Relaxed structures: Pm-3m RuAl(111) on C2/c YNbO4(22-1)

6 cells of RuAl(111) on 2 of YNbO4(22-1), with [1-21] along [102]; the film is strained by +4.8% and +2.2% in the plane and −1.7% along its normal. The learned potential PET-MAD placed the film on the substrate, for up to three pairs of terminations. DFT then relaxed up to 6 Å on each side of the interface, with the rest of the substrate held and the rest of the film rigid, and the same atoms of each slab alone.

The interface (42 Al, 28 Nb, 112 O, 42 Ru and 28 Y atoms), relaxed in r2SCAN+rVV10:
252
Lattice="-0.1691 7.5968 0 -12.9997 0 0 0 0 46.08" pbc="T T F"
O -9.011 3.927 6.779
O -2.511 3.927 6.779
O -10.534 6.428 7.803
O -4.034 6.428 7.803
O -12.837 4.355 7.867
O -6.337 4.355 7.867
O -12.929 0.144 8.014
O -6.429 0.144 8.014
Nb -12.213 6.062 8.435
Nb -5.713 6.062 8.435
Nb -8.663 4.06 8.459
Nb -2.163 4.06 8.459
Y -8.677 0.162 8.642
Y -2.177 0.162 8.642
Y -12.124 2.304 8.665
Y -5.624 2.304 8.665
O -7.874 2.324 8.931
O -1.374 2.324 8.931
O -10.378 3.668 9.218
O -3.878 3.668 9.218
O -8.096 5.824 9.2
O -1.596 5.824 9.2
O -10.646 0.766 9.714
O -4.146 0.766 9.714
O -12.048 5.784 10.275
O -5.548 5.784 10.275
O -8.194 0.519 10.833
O -1.695 0.519 10.833
O -12.424 2.643 10.792
O -5.924 2.643 10.792
O -8.427 3.992 11.164
O -1.927 3.992 11.164
Nb -7.656 2.293 11.413
Nb -1.156 2.293 11.413
Y -10.753 4.196 11.446
Y -4.253 4.196 11.446
Y -7.484 6.057 11.525
Y -0.985 6.057 11.525
Nb -10.507 0.388 11.559
Nb -4.007 0.388 11.559
O -9.865 6.287 11.927
O -3.365 6.287 11.927
O -9.914 2.112 12.141
O -3.414 2.112 12.141
O -12.221 0.105 12.182
O -5.721 0.105 12.182
O -12.666 4.563 12.74
O -6.166 4.563 12.74
O -7.427 2.011 13.215
O -0.927 2.011 13.215
O -10.187 4.435 13.797
O -3.687 4.435 13.797
O -7.877 6.497 13.759
O -1.377 6.497 13.759
O -10.234 0.304 14.013
O -3.734 0.304 14.013
Nb -9.605 6.184 14.349
Nb -3.106 6.184 14.349
Y -12.598 0.489 14.433
Y -6.098 0.489 14.433
Y -9.318 2.39 14.48
Y -2.818 2.39 14.48
Nb -12.479 4.292 14.564
Nb -5.979 4.292 14.564
O -11.682 2.574 14.9
O -5.182 2.574 14.9
O -11.898 6.04 15.116
O -5.398 6.04 15.116
O -7.708 3.978 15.154
O -1.208 3.978 15.154
O -7.989 0.867 15.698
O -1.489 0.867 15.698
O -9.419 5.912 16.173
O -2.919 5.912 16.173
O -9.7 2.801 16.716
O -3.2 2.801 16.716
O -12.01 0.739 16.755
O -5.51 0.739 16.755
O -12.226 4.205 16.971
O -5.726 4.205 16.971
Nb -11.428 2.487 17.307
Nb -4.929 2.487 17.307
Y -8.09 4.389 17.391
Y -1.59 4.389 17.391
Y -11.31 6.29 17.438
Y -4.81 6.29 17.438
Nb -7.802 0.596 17.522
Nb -1.303 0.596 17.522
O -7.174 6.475 17.858
O -0.674 6.475 17.858
O -9.531 0.281 18.113
O -3.031 0.281 18.113
O -7.221 2.344 18.074
O -0.721 2.344 18.074
O -9.981 4.768 18.656
O -3.481 4.768 18.656
O -11.242 2.216 19.131
O -4.742 2.216 19.131
O -7.502 4.64 19.713
O -1.002 4.64 19.713
O -11.692 6.702 19.674
O -5.192 6.702 19.674
O -7.549 0.508 19.929
O -1.049 0.508 19.929
Y -9.913 0.693 20.349
Y -3.413 0.693 20.349
Nb -6.921 6.388 20.265
Nb -0.421 6.388 20.265
Y -6.633 2.594 20.396
Y -0.134 2.594 20.396
Nb -9.794 4.496 20.48
Nb -3.295 4.496 20.48
O -8.997 2.779 20.816
O -2.497 2.779 20.816
O -9.213 6.244 21.032
O -2.713 6.244 21.032
O -11.524 4.182 21.07
O -5.024 4.182 21.07
O -11.804 1.071 21.614
O -5.304 1.071 21.614
O -6.762 6.082 22.088
O -0.238 6.124 22.096
O -7.018 3.008 22.639
O -0.5 3.008 22.63
O -9.321 0.944 22.657
O -2.805 0.94 22.662
O -9.531 4.405 22.888
O -3.029 4.409 22.88
Nb -8.74 2.682 23.209
Nb -2.237 2.691 23.198
Y -11.904 4.619 23.321
Y -5.388 4.604 23.306
Nb -11.638 0.81 23.444
Nb -5.089 0.763 23.422
Y -8.647 6.486 23.356
Y -2.128 6.473 23.393
O -4.453 6.659 23.617
O -10.987 6.712 23.784
O -6.855 0.447 23.968
O -11.034 2.573 23.962
O -4.529 2.558 23.959
O -0.358 0.484 24.063
O -7.329 4.926 24.625
O -0.759 4.963 24.612
O -2.049 2.412 25.016
O -8.573 2.342 25.051
O -11.16 4.889 25.619
O -8.998 6.918 25.636
O -4.884 0.682 25.673
O -4.837 4.931 25.695
O -2.446 6.718 25.704
O -11.333 0.784 25.802
Y -7.175 0.852 26.15
Y -3.992 2.749 26.246
Y -10.424 2.857 26.2
Y -0.774 0.956 26.271
Nb -10.753 6.666 26.254
Nb -6.936 4.757 26.42
Nb -4.206 6.704 26.387
Nb -0.698 4.738 26.465
O -6.286 2.919 26.658
O -12.758 3.064 26.75
O -12.922 6.5 26.866
O -2.384 4.102 27.036
O -6.439 6.505 26.979
O -8.723 4.251 27.172
O -2.811 1.119 27.316
O -10.476 5.963 28.102
Ru -7.507 2.967 28.512
Ru -9.391 0.151 28.748
Ru -11.782 3.123 28.693
Ru -4.981 6.612 28.716
Ru -1.082 6.746 28.68
Ru -3.151 4.267 28.951
Al -9.395 4.724 28.955
Al -2.954 1.276 29.065
Al -5.58 4.284 29.294
Al -7.036 0.65 29.414
Al -11.898 0.703 29.363
Al -0.711 4.493 29.542
Ru -9.699 2.264 29.892
Ru -11.653 5.856 30.056
Ru -5.116 2.009 30.171
Ru -0.832 2.07 30.227
Ru -7.451 5.837 30.151
Ru -3.031 6.459 30.229
Al -7.355 3.272 31.032
Al -2.948 3.194 31.149
Al -9.573 7.062 31.129
Al -0.681 7.119 31.123
Al -11.689 3.398 31.174
Al -5.43 7.176 31.161
Ru -5.106 4.605 31.739
Ru -2.926 0.665 31.788
Ru -9.497 4.586 31.789
Ru -11.542 0.84 31.87
Ru -7.323 0.794 31.893
Ru -0.833 4.629 31.931
Al -9.455 2.106 32.682
Al -5.139 2.082 32.706
Al -0.775 2.054 32.74
Al -7.365 5.835 32.712
Al -11.66 5.874 32.698
Al -3.046 5.782 32.796
Ru -7.305 3.343 33.535
Ru -11.633 3.342 33.598
Ru -2.974 3.316 33.581
Ru -9.564 7.144 33.58
Ru -5.212 7.137 33.584
Ru -0.9 7.147 33.573
Al -11.583 0.809 34.413
Al -7.249 0.809 34.413
Al -2.916 0.809 34.413
Al -9.501 4.607 34.413
Al -5.167 4.607 34.413
Al -0.834 4.607 34.413
Ru -9.443 2.075 35.251
Ru -5.109 2.075 35.251
Ru -0.776 2.075 35.251
Ru -11.694 5.874 35.251
Ru -7.36 5.874 35.251
Ru -3.027 5.874 35.251
Al -11.639 3.341 36.108
Al -7.306 3.341 36.108
Al -2.972 3.341 36.108
Al -9.557 7.14 36.108
Al -5.223 7.14 36.108
Al -0.89 7.14 36.108
Ru -11.581 0.81 36.908
Ru -7.248 0.81 36.908
Ru -2.915 0.81 36.908
Ru -9.499 4.608 36.908
Ru -5.166 4.608 36.908
Ru -0.833 4.608 36.908
Al -9.437 2.08 37.786
Al -5.104 2.08 37.786
Al -0.771 2.08 37.786
Al -11.688 5.879 37.786
Al -7.355 5.879 37.786
Al -3.022 5.879 37.786
Ru -11.632 3.345 38.647
Ru -7.299 3.345 38.647
Ru -2.965 3.345 38.647
Ru -9.55 7.143 38.647
Ru -5.216 7.143 38.647
Ru -0.883 7.143 38.647
Al -11.561 0.82 39.326
Al -7.228 0.82 39.326
Al -2.894 0.82 39.326
Al -9.479 4.618 39.326
Al -5.146 4.618 39.326
Al -0.813 4.618 39.326

The strained slab of Pm-3m RuAl(111) alone (42 Al and 42 Ru atoms), relaxed in r2SCAN+rVV10:
84
Lattice="-0.1691 7.5968 0 -12.9997 0 0 0 0 24" pbc="T T F"
Ru -9.45 0.059 6.725
Ru -11.321 3.19 6.729
Ru -7.727 3.188 6.725
Ru -3.035 3.857 6.725
Ru -4.905 6.988 6.729
Ru -1.312 6.987 6.724
Al -11.92 0.707 7.226
Al -7.014 0.718 7.218
Al -2.971 1.213 7.223
Al -5.505 4.506 7.226
Al -0.599 4.516 7.218
Al -9.556 5.011 7.223
Ru -9.518 2.141 7.856
Ru -3.103 5.94 7.856
Ru -5.155 2.159 8.074
Ru -0.809 2.154 8.073
Ru -11.739 5.957 8.074
Ru -7.394 5.953 8.074
Al -3.003 3.34 9.062
Al -7.301 3.449 9.065
Al -11.741 3.466 9.067
Al -9.588 7.139 9.062
Al -0.886 7.247 9.065
Al -5.326 7.265 9.067
Ru -11.6 0.903 9.792
Ru -7.303 0.899 9.796
Ru -2.955 0.869 9.799
Ru -9.539 4.668 9.799
Ru -5.185 4.701 9.792
Ru -0.888 4.697 9.797
Al -9.478 2.156 10.618
Al -5.148 2.163 10.621
Al -0.814 2.155 10.621
Al -11.733 5.961 10.621
Al -7.398 5.953 10.621
Al -3.063 5.954 10.618
Ru -11.674 3.427 11.506
Ru -7.344 3.426 11.502
Ru -3.009 3.425 11.506
Ru -9.593 7.224 11.506
Ru -5.258 7.225 11.506
Ru -0.929 7.224 11.502
Al -11.615 0.897 12.334
Al -7.282 0.897 12.334
Al -2.949 0.897 12.334
Al -9.533 4.695 12.334
Al -5.2 4.695 12.334
Al -0.867 4.695 12.334
Ru -9.475 2.163 13.172
Ru -5.142 2.163 13.172
Ru -0.809 2.163 13.172
Ru -11.726 5.962 13.172
Ru -7.393 5.962 13.172
Ru -3.06 5.962 13.172
Al -11.671 3.43 14.029
Al -7.338 3.43 14.029
Al -3.005 3.43 14.029
Al -9.589 7.228 14.029
Al -5.256 7.228 14.029
Al -0.923 7.228 14.029
Ru -11.614 0.898 14.829
Ru -7.28 0.898 14.829
Ru -2.947 0.898 14.829
Ru -9.532 4.696 14.829
Ru -5.198 4.696 14.829
Ru -0.865 4.696 14.829
Al -9.47 2.168 15.707
Al -5.136 2.168 15.707
Al -0.803 2.168 15.707
Al -11.721 5.967 15.707
Al -7.388 5.967 15.707
Al -3.054 5.967 15.707
Ru -11.664 3.433 16.567
Ru -7.331 3.433 16.567
Ru -2.998 3.433 16.567
Ru -9.582 7.231 16.567
Ru -5.249 7.231 16.567
Ru -0.916 7.231 16.567
Al -11.594 0.908 17.247
Al -7.26 0.908 17.247
Al -2.927 0.908 17.247
Al -9.511 4.707 17.247
Al -5.178 4.707 17.247
Al -0.845 4.707 17.247

The interface (42 Al, 28 Nb, 112 O, 42 Ru and 28 Y atoms), relaxed in r2SCAN+rVV10:
252
Lattice="-0.1691 7.5968 0 -12.9997 0 0 0 0 46.08" pbc="T T F"
O -9.011 3.927 6.738
O -2.511 3.927 6.738
O -12.837 4.355 7.825
O -6.337 4.355 7.825
O -10.534 6.428 7.761
O -4.034 6.428 7.761
O -12.929 0.144 7.972
O -6.429 0.144 7.972
Nb -8.663 4.06 8.418
Nb -2.163 4.06 8.418
Nb -12.213 6.062 8.394
Nb -5.713 6.062 8.394
Y -8.677 0.162 8.601
Y -2.177 0.162 8.601
Y -12.124 2.304 8.623
Y -5.624 2.304 8.623
O -7.874 2.324 8.89
O -1.374 2.324 8.89
O -10.378 3.668 9.177
O -3.878 3.668 9.177
O -8.096 5.824 9.159
O -1.596 5.824 9.159
O -10.646 0.766 9.672
O -4.146 0.766 9.672
O -12.048 5.784 10.234
O -5.548 5.784 10.234
O -8.194 0.519 10.792
O -1.695 0.519 10.792
O -12.424 2.643 10.751
O -5.924 2.643 10.751
O -8.427 3.992 11.122
O -1.927 3.992 11.122
Nb -7.656 2.293 11.371
Nb -1.156 2.293 11.371
Y -10.753 4.196 11.405
Y -4.253 4.196 11.405
Nb -10.507 0.388 11.517
Nb -4.007 0.388 11.517
Y -7.484 6.057 11.483
Y -0.985 6.057 11.483
O -9.865 6.287 11.886
O -3.365 6.287 11.886
O -12.221 0.105 12.141
O -5.721 0.105 12.141
O -9.914 2.112 12.099
O -3.414 2.112 12.099
O -12.666 4.563 12.698
O -6.166 4.563 12.698
O -7.427 2.011 13.174
O -0.927 2.011 13.174
O -7.877 6.497 13.717
O -1.377 6.497 13.717
O -10.187 4.435 13.756
O -3.687 4.435 13.756
O -10.234 0.304 13.971
O -3.734 0.304 13.971
Nb -9.605 6.184 14.308
Nb -3.106 6.184 14.308
Y -12.598 0.489 14.392
Y -6.098 0.489 14.392
Y -9.318 2.39 14.438
Y -2.818 2.39 14.438
Nb -12.479 4.292 14.523
Nb -5.979 4.292 14.523
O -11.682 2.574 14.859
O -5.182 2.574 14.859
O -7.708 3.978 15.113
O -1.208 3.978 15.113
O -11.898 6.04 15.074
O -5.398 6.04 15.074
O -7.989 0.867 15.656
O -1.489 0.867 15.656
O -9.419 5.912 16.132
O -2.919 5.912 16.132
O -12.01 0.739 16.714
O -5.51 0.739 16.714
O -9.7 2.801 16.675
O -3.2 2.801 16.675
O -12.226 4.205 16.93
O -5.726 4.205 16.93
Nb -11.428 2.487 17.266
Nb -4.929 2.487 17.266
Y -8.09 4.389 17.35
Y -1.59 4.389 17.35
Y -11.31 6.29 17.396
Y -4.81 6.29 17.396
Nb -7.802 0.596 17.481
Nb -1.303 0.596 17.481
O -7.174 6.475 17.817
O -0.674 6.475 17.817
O -7.221 2.344 18.032
O -0.721 2.344 18.032
O -9.531 0.281 18.071
O -3.031 0.281 18.071
O -9.981 4.768 18.614
O -3.481 4.768 18.614
O -11.242 2.216 19.09
O -4.742 2.216 19.09
O -11.692 6.702 19.633
O -5.192 6.702 19.633
O -7.502 4.64 19.672
O -1.002 4.64 19.672
O -7.549 0.508 19.887
O -1.049 0.508 19.887
Nb -6.921 6.388 20.224
Nb -0.421 6.388 20.224
Y -9.913 0.693 20.308
Y -3.413 0.693 20.308
Y -6.633 2.594 20.354
Y -0.134 2.594 20.354
Nb -9.794 4.496 20.439
Nb -3.295 4.496 20.439
O -8.997 2.779 20.775
O -2.497 2.779 20.775
O -11.524 4.182 21.029
O -5.024 4.182 21.029
O -9.213 6.244 20.99
O -2.713 6.244 20.99
O -11.804 1.071 21.572
O -5.304 1.071 21.572
O -6.736 6.116 22.045
O -0.227 6.123 22.058
O -9.322 0.905 22.621
O -7.024 3.026 22.61
O -0.541 2.997 22.609
O -2.823 1 22.673
O -3.037 4.433 22.796
O -9.536 4.369 22.901
Nb -8.739 2.647 23.19
Y -11.951 4.561 23.24
Nb -2.267 2.747 23.254
Y -5.435 4.63 23.303
Y -2.143 6.531 23.288
Nb -11.586 0.729 23.382
Nb -5.111 0.863 23.396
Y -8.551 6.45 23.362
O -10.93 6.6 23.728
O -4.49 6.721 23.715
O -6.853 0.545 23.949
O -11.046 2.492 23.919
O -4.527 2.618 23.895
O -0.317 0.465 23.98
O -1.001 4.906 24.51
O -7.135 5.148 24.703
O -8.599 2.338 25.024
O -2.111 2.483 25.128
O -4.454 4.824 25.434
O -11.604 4.809 25.521
O -2.504 7.097 25.506
O -8.964 7.061 25.584
O -4.844 0.838 25.657
O -11.369 0.553 25.794
Nb -10.679 6.439 26.039
Nb -4.25 6.622 25.961
Y -10.501 2.824 26.131
Y -0.641 0.788 26.239
Y -7.159 0.909 26.178
Y -4.139 2.855 26.266
Nb -0.732 4.425 26.267
O -12.778 2.833 26.431
O -9.229 4.637 26.448
Nb -7.405 4.848 26.65
O -6.489 3.094 26.732
O -6.246 6.567 26.78
O -0.344 6.188 27.027
O -2.266 3.934 27.395
O -3.877 6.303 27.781
O -10.656 6.332 27.884
Al -5.509 6.696 28.563
Al -6.778 2.756 28.656
Al -2.512 2.658 28.793
Al -0.556 6.545 28.807
Al -9.117 6.807 28.766
Al -11.445 2.652 28.972
Ru -9.123 1.655 29.368
Ru -7.264 5.167 29.422
Ru -2.796 5.305 29.368
Ru -0.497 1.38 29.534
Ru -4.748 1.541 29.465
Ru -11.411 5.155 29.515
Al -6.979 0.317 30.34
Al -4.898 4.017 30.313
Al -2.613 0.167 30.369
Al -11.273 0.258 30.399
Al -0.551 4.011 30.391
Al -9.288 4.008 30.458
Ru -4.966 6.539 31.022
Ru -7.024 2.779 31.16
Ru -2.674 2.787 31.187
Ru -0.595 6.5 31.203
Ru -9.306 6.585 31.156
Ru -11.389 2.75 31.319
Al -9.159 1.507 31.999
Al -4.84 1.486 32.011
Al -11.417 5.288 32.041
Al -7.077 5.298 32.03
Al -2.78 5.298 31.97
Al -0.528 1.457 32.058
Ru -11.306 0.219 32.903
Ru -6.978 0.214 32.86
Ru -2.664 0.211 32.869
Ru -9.206 4.041 32.913
Ru -4.889 4.019 32.86
Ru -0.568 4.018 32.919
Al -4.964 6.545 33.641
Al -7.019 2.732 33.686
Al -2.703 2.736 33.707
Al -9.278 6.559 33.7
Al -0.626 6.554 33.704
Al -11.353 2.745 33.764
Ru -9.171 1.473 34.561
Ru -4.837 1.473 34.561
Ru -0.504 1.473 34.561
Ru -11.422 5.272 34.561
Ru -7.089 5.272 34.561
Ru -2.755 5.272 34.561
Al -11.309 0.207 35.441
Al -6.976 0.207 35.441
Al -2.643 0.207 35.441
Al -9.227 4.005 35.441
Al -4.894 4.005 35.441
Al -0.561 4.005 35.441
Ru -11.367 2.739 36.226
Ru -7.034 2.739 36.226
Ru -2.701 2.739 36.226
Ru -9.285 6.538 36.226
Ru -4.952 6.538 36.226
Ru -0.619 6.538 36.226
Al -9.176 1.47 37.013
Al -4.843 1.47 37.013
Al -0.51 1.47 37.013
Al -11.428 5.269 37.013
Al -7.094 5.269 37.013
Al -2.761 5.269 37.013
Ru -11.313 0.205 38.068
Ru -6.98 0.205 38.068
Ru -2.647 0.205 38.068
Ru -9.231 4.004 38.068
Ru -4.898 4.004 38.068
Ru -0.565 4.004 38.068
Al -11.387 2.728 38.758
Al -7.054 2.728 38.758
Al -2.721 2.728 38.758
Al -9.305 6.526 38.758
Al -4.972 6.526 38.758
Al -0.639 6.526 38.758
Ru -9.211 1.456 39.37
Ru -4.878 1.456 39.37
Ru -0.545 1.456 39.37
Ru -11.463 5.254 39.37
Ru -7.129 5.254 39.37
Ru -2.796 5.254 39.37

The strained slab of Pm-3m RuAl(111) alone (42 Al and 42 Ru atoms), relaxed in r2SCAN+rVV10:
84
Lattice="-0.1691 7.5968 0 -12.9997 0 0 0 0 24" pbc="T T F"
Al -11.335 2.77 6.727
Al -7.002 2.77 6.727
Al -2.669 2.77 6.727
Al -9.253 6.568 6.727
Al -4.92 6.568 6.727
Al -0.587 6.568 6.727
Ru -9.157 1.498 7.379
Ru -4.824 1.498 7.379
Ru -0.49 1.498 7.379
Ru -11.408 5.296 7.379
Ru -7.075 5.296 7.379
Ru -2.741 5.296 7.379
Al -11.294 0.226 8.252
Al -6.961 0.226 8.252
Al -2.628 0.226 8.252
Al -9.213 4.024 8.252
Al -4.879 4.024 8.252
Al -0.546 4.024 8.252
Ru -11.357 2.757 9.125
Ru -7.024 2.757 9.125
Ru -2.69 2.757 9.125
Ru -9.275 6.555 9.125
Ru -4.941 6.555 9.125
Ru -0.608 6.555 9.125
Al -9.164 1.49 9.916
Al -4.831 1.49 9.916
Al -0.498 1.49 9.916
Al -11.415 5.289 9.916
Al -7.082 5.289 9.916
Al -2.749 5.289 9.916
Ru -11.301 0.228 10.777
Ru -6.968 0.228 10.777
Ru -2.635 0.228 10.777
Ru -9.219 4.026 10.777
Ru -4.886 4.026 10.777
Ru -0.552 4.026 10.777
Al -11.357 2.758 11.624
Al -7.024 2.758 11.624
Al -2.691 2.758 11.624
Al -9.275 6.557 11.624
Al -4.942 6.557 11.624
Al -0.609 6.557 11.624
Ru -9.164 1.49 12.471
Ru -4.831 1.49 12.471
Ru -0.498 1.49 12.471
Ru -11.416 5.288 12.471
Ru -7.082 5.288 12.471
Ru -2.749 5.288 12.471
Al -11.303 0.223 13.35
Al -6.97 0.223 13.35
Al -2.637 0.223 13.35
Al -9.221 4.022 13.35
Al -4.888 4.022 13.35
Al -0.554 4.022 13.35
Ru -11.361 2.756 14.136
Ru -7.028 2.756 14.136
Ru -2.694 2.756 14.136
Ru -9.279 6.554 14.136
Ru -4.946 6.554 14.136
Ru -0.612 6.554 14.136
Al -9.17 1.486 14.923
Al -4.837 1.486 14.923
Al -0.504 1.486 14.923
Al -11.421 5.285 14.923
Al -7.088 5.285 14.923
Al -2.755 5.285 14.923
Ru -11.307 0.222 15.978
Ru -6.974 0.222 15.978
Ru -2.641 0.222 15.978
Ru -9.225 4.02 15.978
Ru -4.892 4.02 15.978
Ru -0.559 4.02 15.978
Al -11.381 2.744 16.667
Al -7.048 2.744 16.667
Al -2.715 2.744 16.667
Al -9.299 6.543 16.667
Al -4.966 6.543 16.667
Al -0.632 6.543 16.667
Ru -9.205 1.472 17.279
Ru -4.872 1.472 17.279
Ru -0.538 1.472 17.279
Ru -11.456 5.27 17.279
Ru -7.123 5.27 17.279
Ru -2.79 5.27 17.279
